Relaxed structures from a DFT study of Ga on Si's site at the stacking fault on (0001) in TaSi2 (P6222)

They can include metastable forms and reference structures, such as a clean host or a free molecule. Learned potentials proposed many of the starting structures, and made any amorphous part.

A guest at one site (GaSi95Ta48), relaxed in r2SCAN:
144
Lattice="9.5525 0 0 -4.7762 8.2727 0 -1.1941 2.0682 26.3505" pbc="T T T"
Si 1.135 0.655 1.037
Si 5.911 0.655 1.037
Ta -1.193 2.069 1.037
Ta 3.583 2.069 1.038
Si 1.255 3.482 1.037
Si 6.031 3.482 1.037
Si -1.253 4.791 1.037
Si 3.523 4.791 1.037
Ta -3.581 6.205 1.037
Ta 1.195 6.205 1.037
Si -1.134 7.618 1.037
Si 3.642 7.618 1.037
Si 0.001 1.31 3.223
Si 4.776 1.31 3.223
Si 2.389 2.826 3.224
Si 7.166 2.826 3.223
Ta 0.001 4.136 3.221
Ta 4.777 4.136 3.222
Si -2.387 5.446 3.223
Si 2.388 5.446 3.223
Si 0.002 6.963 3.224
Si 4.778 6.962 3.223
Ta -2.387 8.273 3.222
Ta 2.389 8.272 3.222
Si 3.642 0.654 5.41
Si 8.418 0.653 5.409
Ta 1.195 2.069 5.407
Ta 5.972 2.067 5.405
Si -1.25 3.483 5.409
Si 3.524 3.482 5.41
Si 1.253 4.79 5.41
Si 6.03 4.79 5.408
Ta -1.193 6.205 5.406
Ta 3.582 6.205 5.405
Si -3.64 7.618 5.409
Si 1.136 7.619 5.412
Si 1.134 0.658 7.595
Si 5.909 0.661 7.601
Ta -1.191 2.068 7.595
Ta 3.585 2.068 7.597
Si 1.256 3.477 7.601
Si 6.038 3.474 7.589
Si -1.25 4.796 7.597
Si 3.518 4.796 7.593
Ta -3.579 6.202 7.596
Ta 1.195 6.205 7.599
Si -1.131 7.613 7.598
Si 3.642 7.612 7.596
Si -0.001 1.287 9.772
Si 4.779 1.304 9.789
Si 2.376 2.832 9.772
Si 7.165 2.847 9.778
Ta 0.001 4.138 9.795
Ta 4.794 4.148 9.751
Si -2.383 5.423 9.779
Si 2.395 5.418 9.787
Si 0 6.985 9.781
Si 4.779 6.983 9.777
Ta -2.388 8.27 9.792
Ta 2.387 8.267 9.795
Ta 1.166 2.048 11.929
Ta 6.001 2.044 11.94
Ta -1.193 6.2 11.937
Ta 3.581 6.24 11.935
Si -1.202 3.342 11.99
Ga 3.581 3.39 11.997
Si 1.219 4.916 11.997
Si 5.969 4.916 11.98
Si -3.589 7.479 11.989
Si 1.179 7.477 11.99
Si -1.182 9.056 11.991
Si 3.596 9.063 11.989
Si 7.166 1.347 14.23
Si 2.394 1.367 14.21
Si -0.003 2.782 14.224
Si 4.779 2.77 14.23
Ta -2.387 4.139 14.209
Si 0.001 5.484 14.226
Si 4.768 5.479 14.215
Si -2.393 6.918 14.225
Si 2.38 6.921 14.228
Ta -0.004 8.265 14.213
Ta 4.776 8.269 14.213
Ta 2.367 4.142 14.259
Si -1.219 3.369 16.446
Si 3.561 3.366 16.45
Si 5.991 4.905 16.443
Si -3.607 7.505 16.447
Si 1.168 7.507 16.449
Si -1.176 9.04 16.445
Si 3.606 9.041 16.447
Ta 1.193 2.07 16.496
Ta 5.971 2.066 16.497
Si 1.209 4.909 16.454
Ta -1.197 6.207 16.495
Ta 3.582 6.203 16.494
Si 2.455 2.728 18.644
Si 7.232 2.729 18.645
Ta -0.003 4.136 18.643
Ta 4.775 4.137 18.641
Si -2.459 5.546 18.644
Si 2.319 5.546 18.645
Si 0.066 6.865 18.645
Si 4.843 6.864 18.644
Ta -2.391 8.273 18.643
Ta 2.385 8.274 18.642
Si -4.846 9.682 18.645
Si -0.071 9.681 18.645
Si -0.057 2.72 20.828
Si 4.719 2.721 20.828
Ta -2.389 4.137 20.832
Ta 2.388 4.137 20.832
Si 0.056 5.553 20.828
Si 4.832 5.553 20.828
Si -2.446 6.857 20.828
Si 2.331 6.857 20.828
Ta -4.777 8.273 20.832
Ta -0.001 8.274 20.833
Si -2.332 9.69 20.828
Si 2.445 9.69 20.828
Ta 1.194 2.069 23.02
Ta 5.97 2.069 23.02
Si -1.194 3.379 23.017
Si 3.582 3.379 23.017
Si 1.194 4.895 23.017
Si 5.969 4.895 23.017
Ta -1.195 6.205 23.02
Ta 3.582 6.205 23.02
Si -3.582 7.515 23.017
Si 1.194 7.515 23.017
Si -1.195 9.032 23.017
Si 3.582 9.031 23.017
Si 2.447 2.725 25.203
Si 7.223 2.725 25.203
Ta -0.001 4.138 25.203
Ta 4.775 4.138 25.203
Si -2.448 5.55 25.203
Si 2.329 5.55 25.203
Si 0.059 6.861 25.203
Si 4.835 6.861 25.203
Ta -2.389 8.274 25.203
Ta 2.387 8.274 25.203
Si -4.836 9.686 25.203
Si -0.059 9.686 25.203

A guest at one site (GaSi95Ta48), relaxed in r2SCAN:
144
Lattice="9.5525 0 0 -4.7762 8.2727 0 -1.1941 2.0682 26.3505" pbc="T T T"
Si 1.134 0.655 1.038
Si 5.91 0.656 1.038
Ta -1.194 2.069 1.039
Ta 3.582 2.069 1.039
Si 1.253 3.482 1.038
Si 6.03 3.482 1.038
Si -1.254 4.792 1.039
Si 3.522 4.792 1.038
Ta -3.582 6.206 1.039
Ta 1.194 6.206 1.039
Si -1.135 7.619 1.038
Si 3.642 7.619 1.038
Si -0.001 1.31 3.225
Si 4.775 1.31 3.225
Si 2.388 2.826 3.225
Si 7.164 2.826 3.225
Ta 0 4.136 3.224
Ta 4.776 4.136 3.224
Si -2.389 5.447 3.225
Si 2.387 5.446 3.225
Si 0 6.963 3.225
Si 4.777 6.963 3.225
Ta -2.389 8.273 3.224
Ta 2.388 8.273 3.224
Si 3.64 0.654 5.411
Si 8.417 0.654 5.411
Ta 1.193 2.069 5.408
Ta 5.969 2.069 5.408
Si -1.254 3.483 5.411
Si 3.522 3.483 5.411
Si 1.252 4.791 5.412
Si 6.028 4.791 5.412
Ta -1.195 6.205 5.408
Ta 3.581 6.205 5.407
Si -3.642 7.619 5.411
Si 1.134 7.619 5.412
Si 1.134 0.66 7.599
Si 5.908 0.66 7.598
Ta -1.195 2.069 7.596
Ta 3.582 2.069 7.596
Si 1.254 3.477 7.599
Si 6.029 3.477 7.599
Si -1.256 4.796 7.599
Si 3.522 4.796 7.598
Ta -3.582 6.205 7.599
Ta 1.194 6.205 7.599
Si -1.136 7.614 7.6
Si 3.643 7.613 7.599
Si -0.005 1.285 9.774
Si 4.775 1.289 9.779
Si 2.392 2.85 9.779
Si 7.162 2.849 9.779
Ta -0.001 4.132 9.795
Ta 4.776 4.138 9.795
Si -2.389 5.423 9.78
Si 2.389 5.424 9.781
Si -0.003 6.986 9.781
Si 4.778 6.983 9.785
Ta -2.389 8.273 9.797
Ta 2.386 8.271 9.792
Ta 1.178 2.08 11.905
Ta 5.97 2.068 11.929
Ta -1.194 6.199 11.931
Ta 3.583 6.202 11.934
Si -1.208 3.341 11.988
Si 3.567 3.331 12
Si 1.204 4.929 11.987
Si 5.981 4.93 11.986
Si -3.588 7.497 12.001
Si 1.185 7.478 11.983
Si -1.179 9.064 11.991
Si 3.59 9.067 11.987
Ga 2.405 1.339 14.222
Si 7.164 1.348 14.223
Si 0.009 2.776 14.224
Si 4.784 2.779 14.222
Ta -2.383 4.133 14.207
Ta 2.397 4.177 14.206
Si 0.001 5.484 14.223
Si 4.784 5.483 14.223
Si -2.388 6.896 14.223
Si 2.378 6.924 14.222
Ta 4.729 8.236 14.207
Ta 0.026 8.253 14.206
Si -1.22 3.368 16.443
Si 3.556 3.357 16.431
Si 1.219 4.906 16.443
Si 5.994 4.905 16.444
Si -3.601 7.526 16.43
Si 1.172 7.506 16.448
Si -1.163 9.038 16.441
Si 3.605 9.042 16.444
Ta 1.181 2.083 16.523
Ta 5.973 2.07 16.499
Ta -1.191 6.201 16.495
Ta 3.586 6.205 16.493
Si 2.464 2.73 18.646
Si 7.234 2.73 18.647
Ta 0.001 4.133 18.638
Ta 4.779 4.136 18.641
Si -2.457 5.547 18.644
Si 2.323 5.545 18.644
Si 0.07 6.864 18.645
Si 4.849 6.866 18.639
Ta -2.388 8.274 18.638
Ta 2.387 8.272 18.642
Si -0.068 9.682 18.645
Si -4.848 9.679 18.651
Si -0.055 2.721 20.827
Si 4.721 2.721 20.827
Ta -2.389 4.138 20.833
Ta 2.389 4.137 20.833
Si 0.057 5.552 20.827
Si 4.834 5.554 20.826
Si -2.443 6.858 20.826
Si 2.333 6.856 20.828
Ta -4.775 8.273 20.834
Ta 0.001 8.273 20.833
Si -2.331 9.689 20.826
Si 2.445 9.689 20.829
Ta 1.194 2.069 23.02
Ta 5.97 2.069 23.021
Si -1.194 3.379 23.018
Si 3.583 3.378 23.017
Si 1.194 4.896 23.018
Si 5.97 4.896 23.017
Ta -1.194 6.205 23.02
Ta 3.583 6.205 23.021
Si -3.581 7.515 23.017
Si 1.195 7.515 23.017
Si -1.194 9.032 23.017
Si 3.583 9.032 23.018
Si 2.447 2.725 25.204
Si 7.223 2.725 25.204
Ta -0.001 4.138 25.204
Ta 4.775 4.138 25.204
Si -2.447 5.55 25.204
Si 2.329 5.55 25.204
Si 0.059 6.861 25.204
Si 4.836 6.862 25.204
Ta -2.388 8.274 25.204
Ta 2.387 8.274 25.204
Si -4.835 9.687 25.204
Si -0.06 9.686 25.204

A guest at one site (GaSi95Ta48), relaxed in r2SCAN:
144
Lattice="9.5525 0 0 -4.7762 8.2727 0 -1.1941 2.0682 26.3505" pbc="T T T"
Si 1.133 0.655 1.036
Si 5.909 0.655 1.035
Ta -1.195 2.069 1.036
Ta 3.581 2.069 1.036
Si 1.253 3.482 1.035
Si 6.028 3.483 1.035
Si -1.256 4.792 1.035
Si 3.521 4.792 1.037
Ta -3.583 6.206 1.035
Ta 1.193 6.205 1.036
Si -1.136 7.619 1.036
Si 3.642 7.618 1.036
Si -0.002 1.309 3.222
Si 4.774 1.31 3.223
Si 2.387 2.826 3.223
Si 7.162 2.826 3.221
Ta -0.001 4.137 3.219
Ta 4.773 4.136 3.221
Si -2.392 5.447 3.221
Si 2.386 5.446 3.225
Si -0.001 6.962 3.223
Si 4.776 6.961 3.223
Ta -2.389 8.273 3.221
Ta 2.385 8.271 3.219
Si 8.418 0.647 5.402
Si 3.639 0.655 5.41
Ta 1.19 2.068 5.403
Ta 5.971 2.069 5.406
Si -1.256 3.489 5.399
Si 3.519 3.483 5.412
Si 1.25 4.788 5.413
Si 6.023 4.79 5.408
Ta -1.198 6.207 5.404
Ta 3.58 6.204 5.408
Si -3.643 7.619 5.411
Si 1.135 7.617 5.409
Si 1.136 0.652 7.595
Si 5.908 0.658 7.597
Ta 3.581 2.069 7.602
Ta 8.333 2.073 7.555
Si 1.24 3.465 7.606
Si 6.027 3.48 7.598
Si -1.258 4.795 7.593
Si 3.515 4.793 7.599
Ta 1.194 6.203 7.6
Ta 5.968 6.203 7.596
Si -1.135 7.613 7.593
Si 3.645 7.623 7.611
Ga 0.003 1.339 9.78
Si 4.778 1.288 9.783
Si 2.372 2.836 9.795
Si 7.177 2.837 9.774
Ta 4.777 4.136 9.796
Ta -0.001 4.173 9.8
Si -2.392 5.423 9.781
Si 2.389 5.423 9.783
Si -0.001 6.989 9.783
Si 4.774 6.97 9.782
Ta -2.361 8.257 9.793
Ta 2.361 8.254 9.802
Ta 5.971 2.069 11.937
Ta -1.195 6.197 11.937
Ta 3.581 6.201 11.941
Ta 1.215 2.077 11.985
Si -1.197 3.337 11.985
Si 3.576 3.343 11.995
Si 1.21 4.928 11.997
Si 5.984 4.928 11.991
Si -3.587 7.493 11.979
Si 1.181 7.478 11.999
Si -1.178 9.065 11.996
Si 3.586 9.054 11.998
Si 2.399 1.348 14.234
Si 7.17 1.352 14.222
Si -0.005 2.785 14.232
Si 4.778 2.784 14.227
Ta -2.385 4.136 14.212
Ta 2.392 4.135 14.216
Si 0.004 5.487 14.227
Si 4.784 5.487 14.225
Si -2.388 6.918 14.223
Si 2.386 6.921 14.226
Ta -4.774 8.27 14.208
Ta 0.004 8.271 14.216
Si -1.217 3.369 16.447
Si 3.562 3.367 16.447
Si 1.22 4.903 16.445
Si 5.997 4.903 16.445
Si -3.603 7.505 16.445
Si 1.173 7.506 16.448
Si -1.166 9.039 16.448
Si 3.607 9.041 16.444
Ta 1.196 2.068 16.497
Ta 5.974 2.067 16.495
Ta -1.191 6.204 16.495
Ta 3.585 6.203 16.492
Si 2.459 2.727 18.644
Si 7.235 2.727 18.644
Ta 0.001 4.137 18.64
Ta 4.777 4.137 18.64
Si -2.456 5.547 18.643
Si 2.321 5.547 18.643
Si 0.071 6.863 18.643
Si 4.846 6.864 18.642
Ta -2.388 8.273 18.64
Ta 2.388 8.274 18.641
Si -4.845 9.682 18.643
Si -0.067 9.683 18.645
Si -0.055 2.721 20.826
Si 4.721 2.721 20.827
Ta -2.387 4.137 20.83
Ta 2.389 4.137 20.83
Si 0.058 5.552 20.827
Si 4.834 5.553 20.826
Si -2.444 6.857 20.826
Si 2.333 6.857 20.826
Ta -4.775 8.273 20.83
Ta 0.001 8.273 20.831
Si -2.331 9.689 20.827
Si 2.446 9.689 20.827
Ta 1.194 2.068 23.018
Ta 5.97 2.068 23.018
Si -1.194 3.378 23.015
Si 3.582 3.378 23.015
Si 1.194 4.895 23.015
Si 5.97 4.895 23.015
Ta -1.194 6.205 23.018
Ta 3.582 6.204 23.018
Si -3.582 7.515 23.015
Si 1.195 7.515 23.015
Si -1.194 9.031 23.015
Si 3.582 9.031 23.015
Si 2.446 2.725 25.201
Si 7.223 2.724 25.202
Ta -0.001 4.138 25.201
Ta 4.775 4.138 25.201
Si -2.448 5.55 25.201
Si 2.328 5.55 25.202
Si 0.058 6.861 25.202
Si 4.835 6.861 25.201
Ta -2.389 8.274 25.202
Ta 2.387 8.274 25.201
Si -4.836 9.686 25.201
Si -0.06 9.686 25.202

A guest at one site (GaSi95Ta48), relaxed in r2SCAN:
144
Lattice="9.5525 0 0 -4.7762 8.2727 0 -1.1941 2.0682 26.3505" pbc="T T T"
Si 1.134 0.655 1.038
Si 5.911 0.674 1.029
Ta 3.548 2.049 1.039
Ta -1.167 2.056 1.043
Si 1.251 3.485 1.04
Ga 5.993 3.46 1.038
Si -1.246 4.796 1.038
Si 3.539 4.783 1.048
Ta -3.58 6.235 1.035
Ta 1.196 6.206 1.039
Si -1.134 7.615 1.037
Si 3.638 7.617 1.038
Si -0.001 1.311 3.234
Si 4.779 1.327 3.221
Si 2.387 2.83 3.234
Si 7.172 2.827 3.232
Ta 0.001 4.141 3.232
Si -2.396 5.439 3.217
Si 2.384 5.447 3.229
Si 0 6.968 3.227
Si 4.776 6.965 3.23
Ta -2.387 8.272 3.228
Ta 2.387 8.274 3.226
Ta 4.759 4.153 3.274
Si 3.642 0.658 5.414
Si 8.415 0.655 5.417
Ta 1.19 2.07 5.416
Ta 5.968 2.071 5.417
Si -1.254 3.482 5.416
Si 3.515 3.481 5.428
Si 1.251 4.795 5.419
Si 6.034 4.794 5.424
Ta -1.194 6.206 5.411
Ta 3.582 6.203 5.414
Si -3.639 7.62 5.418
Si 1.133 7.62 5.416
Si 1.133 0.66 7.604
Si 5.909 0.66 7.604
Ta -1.195 2.069 7.606
Ta 3.58 2.069 7.609
Si 1.252 3.479 7.605
Si 6.03 3.479 7.605
Si -1.254 4.797 7.603
Si 3.52 4.797 7.605
Ta -3.582 6.207 7.608
Ta 1.193 6.207 7.606
Si -1.135 7.615 7.602
Si 3.641 7.614 7.604
Si -0.001 1.287 9.786
Si 4.776 1.287 9.786
Si 2.386 2.851 9.788
Si 7.163 2.85 9.787
Ta -0.001 4.137 9.802
Ta 4.775 4.137 9.801
Si -2.388 5.423 9.786
Si 2.387 5.424 9.787
Si -0.002 6.987 9.787
Si 4.774 6.986 9.788
Ta -2.389 8.273 9.801
Ta 2.387 8.273 9.801
Ta 1.193 2.066 11.938
Ta 5.969 2.066 11.938
Ta -1.195 6.203 11.938
Ta 3.581 6.203 11.938
Si -1.205 3.341 11.99
Si 3.571 3.342 11.99
Si 1.205 4.929 11.99
Si 5.981 4.929 11.99
Si -3.593 7.478 11.99
Si 1.183 7.478 11.99
Si -1.183 9.065 11.99
Si 3.593 9.065 11.99
Si 2.392 1.351 14.223
Si 7.168 1.351 14.222
Si -0.002 2.783 14.223
Si 4.774 2.783 14.223
Ta -2.387 4.135 14.206
Ta 2.389 4.135 14.207
Si 0.003 5.487 14.223
Si 4.779 5.487 14.223
Si -2.39 6.919 14.223
Si 2.386 6.919 14.223
Ta -4.776 8.271 14.206
Ta 0.001 8.271 14.206
Si -1.217 3.369 16.441
Si 3.56 3.369 16.441
Si 1.219 4.903 16.441
Si 5.996 4.903 16.441
Si -3.605 7.506 16.441
Si 1.171 7.505 16.442
Si -1.169 9.039 16.44
Si 3.607 9.039 16.441
Ta 1.196 2.068 16.488
Ta 5.972 2.068 16.488
Ta -1.192 6.204 16.488
Ta 3.584 6.204 16.488
Si 2.458 2.726 18.638
Si 7.234 2.726 18.638
Ta 0 4.136 18.635
Ta 4.776 4.136 18.634
Si -2.456 5.547 18.638
Si 2.32 5.547 18.638
Si 0.07 6.862 18.639
Si 4.847 6.863 18.638
Ta -2.388 8.272 18.633
Ta 2.388 8.273 18.634
Si -4.844 9.682 18.638
Si -0.068 9.682 18.638
Si -0.055 2.721 20.821
Si 4.721 2.72 20.82
Ta -2.386 4.136 20.823
Ta 2.388 4.136 20.823
Si 0.058 5.551 20.824
Si 4.834 5.552 20.821
Si -2.442 6.858 20.822
Si 2.333 6.857 20.822
Ta -4.775 8.273 20.826
Ta 0.002 8.271 20.825
Si -2.33 9.686 20.82
Si 2.446 9.688 20.821
Ta 1.194 2.065 23.012
Ta 5.969 2.07 23.014
Si -1.192 3.38 23.011
Si 3.577 3.372 23.001
Si 1.198 4.895 23.015
Si 5.976 4.899 23.005
Ta -1.192 6.206 23.017
Ta 3.584 6.203 23.011
Si -3.582 7.515 23.013
Si 1.195 7.512 23.013
Si -1.191 9.028 23.01
Si 3.582 9.031 23.012
Si 2.449 2.722 25.194
Si 7.225 2.724 25.199
Ta 0 4.139 25.201
Ta 4.781 4.115 25.153
Si -2.457 5.547 25.212
Si 2.345 5.544 25.208
Si 0.064 6.859 25.201
Si 4.84 6.867 25.196
Ta -2.384 8.272 25.196
Ta 2.388 8.272 25.202
Si -4.835 9.686 25.195
Si -0.06 9.683 25.2

A guest at one site (GaSi95Ta48), relaxed in r2SCAN:
144
Lattice="9.5525 0 0 -4.7762 8.2727 0 -1.1941 2.0682 26.3505" pbc="T T T"
Si 1.132 0.654 1.042
Si 5.909 0.652 1.047
Ta -1.195 2.071 1.041
Si 1.263 3.479 1.029
Si 6.014 3.476 1.034
Si -1.259 4.789 1.04
Si 3.518 4.798 1.045
Ta 1.189 6.204 1.046
Ta 5.97 6.204 1.04
Si -1.134 7.615 1.042
Si 3.641 7.617 1.046
Ta 3.576 2.046 1.088
Si -0.003 1.311 3.23
Si 4.781 1.303 3.24
Si 2.382 2.83 3.236
Si 7.161 2.826 3.226
Ta -0.002 4.137 3.227
Ta 4.774 4.133 3.232
Si -2.39 5.443 3.228
Si 2.388 5.446 3.228
Si -0.002 6.959 3.231
Si 4.777 6.962 3.229
Ta -2.387 8.273 3.23
Ta 2.388 8.269 3.231
Si 3.64 0.653 5.418
Si 8.416 0.654 5.417
Ta 1.191 2.067 5.415
Ta 5.97 2.067 5.416
Si -1.254 3.48 5.415
Si 3.521 3.481 5.418
Si 1.25 4.791 5.416
Si 6.028 4.79 5.417
Ta -1.196 6.203 5.414
Ta 3.581 6.204 5.413
Si -3.642 7.617 5.417
Si 1.134 7.615 5.419
Si 1.133 0.658 7.603
Si 5.909 0.658 7.603
Ta 3.581 2.067 7.606
Ta 8.357 2.068 7.605
Si 1.253 3.477 7.603
Si 6.029 3.476 7.603
Si -1.256 4.794 7.602
Si 3.52 4.795 7.603
Ta 1.193 6.203 7.607
Ta 5.969 6.204 7.605
Si -1.135 7.611 7.604
Si 3.641 7.612 7.603
Si -0.001 1.286 9.785
Si 4.776 1.286 9.785
Si 2.386 2.849 9.786
Si 7.163 2.849 9.786
Ta -0.001 4.136 9.799
Ta 4.775 4.136 9.799
Si -2.389 5.422 9.785
Si 2.388 5.422 9.785
Si -0.002 6.985 9.786
Si 4.774 6.985 9.786
Ta -2.389 8.272 9.8
Ta 2.387 8.272 9.8
Ta 1.193 2.066 11.937
Ta 5.969 2.066 11.937
Ta -1.195 6.202 11.937
Ta 3.581 6.202 11.937
Si -1.205 3.341 11.989
Si 3.571 3.341 11.989
Si 1.205 4.928 11.988
Si 5.981 4.928 11.989
Si -3.593 7.477 11.989
Si 1.183 7.477 11.989
Si -1.183 9.065 11.989
Si 3.593 9.065 11.989
Si 2.392 1.352 14.221
Si 7.168 1.351 14.221
Si -0.002 2.783 14.222
Si 4.774 2.783 14.222
Ta -2.387 4.135 14.205
Ta 2.389 4.135 14.204
Si 0.004 5.488 14.221
Si 4.78 5.488 14.221
Si -2.39 6.92 14.221
Si 2.386 6.919 14.222
Ta -4.775 8.272 14.205
Ta 0.001 8.272 14.205
Si -1.216 3.37 16.44
Si 3.559 3.371 16.44
Si 1.219 4.904 16.44
Si 5.996 4.904 16.439
Si -3.604 7.507 16.44
Si 1.171 7.507 16.44
Si -1.168 9.041 16.44
Si 3.608 9.041 16.439
Ta 1.196 2.069 16.487
Ta 5.972 2.069 16.487
Ta -1.192 6.206 16.486
Ta 3.584 6.206 16.487
Si 2.458 2.728 18.638
Si 7.234 2.728 18.637
Ta 0 4.138 18.634
Ta 4.777 4.137 18.631
Si -2.454 5.549 18.636
Si 2.32 5.549 18.637
Si 0.069 6.865 18.638
Si 4.847 6.865 18.636
Ta -2.387 8.276 18.633
Ta 2.388 8.276 18.632
Si -4.843 9.685 18.637
Si -0.067 9.685 18.64
Si -0.055 2.721 20.822
Si 4.719 2.724 20.825
Ta -2.384 4.139 20.823
Ta 2.39 4.14 20.822
Si 0.058 5.553 20.823
Si 4.841 5.551 20.811
Si -2.442 6.862 20.82
Si 2.326 6.861 20.815
Ta -4.776 8.272 20.824
Ta -0.001 8.275 20.827
Si -2.329 9.691 20.823
Si 2.443 9.691 20.821
Ta 1.195 2.07 23.017
Ta 5.968 2.068 23.017
Si -1.193 3.38 23.007
Si 3.58 3.396 23.02
Si 1.186 4.896 23.009
Si 5.972 4.899 23.007
Ta -1.195 6.21 23.011
Ta 3.599 6.222 22.969
Si -3.578 7.516 23.012
Si 1.202 7.509 23.024
Si -1.194 9.037 23.014
Si 3.583 9.034 23.011
Si 2.447 2.743 25.213
Si 7.224 2.724 25.203
Ta -0.027 4.125 25.199
Ta 4.81 4.118 25.203
Ga 2.365 5.529 25.203
Si -2.445 5.553 25.201
Si 0.052 6.865 25.203
Si 4.819 6.852 25.193
Ta -2.391 8.275 25.203
Ta 2.385 8.303 25.206
Si -4.832 9.684 25.203
Si -0.061 9.683 25.205
